Relaxed structures from a DFT study of gaseous GaH3(C2H4); name: (ethylene)trihydridogallium

They can include metastable forms and fragments. An ion may have rearranged or come apart. Learned potentials proposed many of the starting structures.

The neutral form of GaH3(C2H4) (2 C, 1 Ga and 7 H atoms, singlet), relaxed in ωB97X-D3(BJ):
10
pbc="F F F"
Ga 0.65 0.411 -1.255
H 0.92 -1.046 -1.774
H 1.807 1.206 -0.554
H -0.586 1.191 -1.826
C -0.088 -0.845 0.903
C -0.836 0.262 0.881
H -0.463 -1.791 0.531
H 0.913 -0.842 1.323
H -1.848 0.253 0.491
H -0.47 1.201 1.28

The cation of GaH3(C2H4) (2 C, 1 Ga and 7 H atoms, charge +1, doublet), relaxed in ωB97X-D3(BJ):
10
pbc="F F F"
Ga 0.507 1.282 -1.109
H -0.234 -1.566 -0.57
H 1.797 1.778 -0.449
H -0.435 1.062 -2.296
C 0.035 -1.111 0.386
C -0.572 0.229 0.603
H -0.393 -1.771 1.162
H 1.117 -1.134 0.544
H -1.603 0.394 0.293
H -0.219 0.836 1.436

The anion of GaH3(C2H4) (2 C, 1 Ga and 7 H atoms, charge -1, doublet), relaxed in ωB97X-D3(BJ):
10
pbc="F F F"
Ga 0.506 0.611 -1.12
H 0.635 -0.68 -2.088
H 1.949 1.066 -0.545
H -0.225 1.844 -1.892
C -0.136 -1.001 1.246
C -0.72 0.103 0.498
H 0.698 -0.814 1.918
H -0.208 -2.013 0.855
H -1.689 -0.14 0.049
H -0.809 1.025 1.081

The neutral form of GaH2(C2H4) (2 C, 1 Ga and 6 H atoms, doublet), relaxed in ωB97X-D3(BJ):
9
pbc="F F F"
Ga -1.187 0.275 -0.374
H -1.357 0.603 -1.885
H -2.27 0.236 0.742
C 0.802 0.534 0.354
C 0.568 -0.85 0.078
H 1.367 1.135 -0.351
H 0.767 0.891 1.377
H 0.957 -1.29 -0.834
H 0.355 -1.533 0.893

The cation of GaH2(C2H4) (2 C, 1 Ga and 6 H atoms, charge +1, singlet), relaxed in ωB97X-D3(BJ):
9
pbc="F F F"
Ga -1.395 0.31 -0.332
H -1.409 1.769 -0.79
H -2.197 -0.966 -0.07
C 0.986 0.452 0.033
C 0.624 -0.81 0.35
H 1.331 0.711 -0.965
H 1.029 1.237 0.784
H 0.667 -1.615 -0.38
H 0.364 -1.088 1.369

The anion of GaH2(C2H4) (2 C, 1 Ga and 6 H atoms, charge -1, singlet), relaxed in ωB97X-D3(BJ):
9
pbc="F F F"
Ga -1.145 0.271 -0.357
H -1.492 0.639 -1.873
H -2.37 0.282 0.669
C 0.708 0.612 0.334
C 0.448 -0.888 0.027
H 1.463 1.089 -0.294
H 0.876 0.845 1.386
H 1.045 -1.302 -0.787
H 0.467 -1.548 0.895
